Relaxed crystal structures

Cd3Zn2TeS4 (Imm2), relaxed in r2SCAN+rVV10:
{"group": "Imm2", "cell": {"a": 4.063, "b": 20.883, "c": 5.661}, "sites": [["Cd", "2a", 0, 0, 0], ["Cd", "4d", 0, 0.382, 0.0605], ["Zn", "4d", 0, 0.2047, 0.057], ["Te", "2b", 0, 0.5, 0.8321], ["S", "4d", 0, 0.1125, 0.8265], ["S", "4d", 0, 0.2885, 0.7774]]}
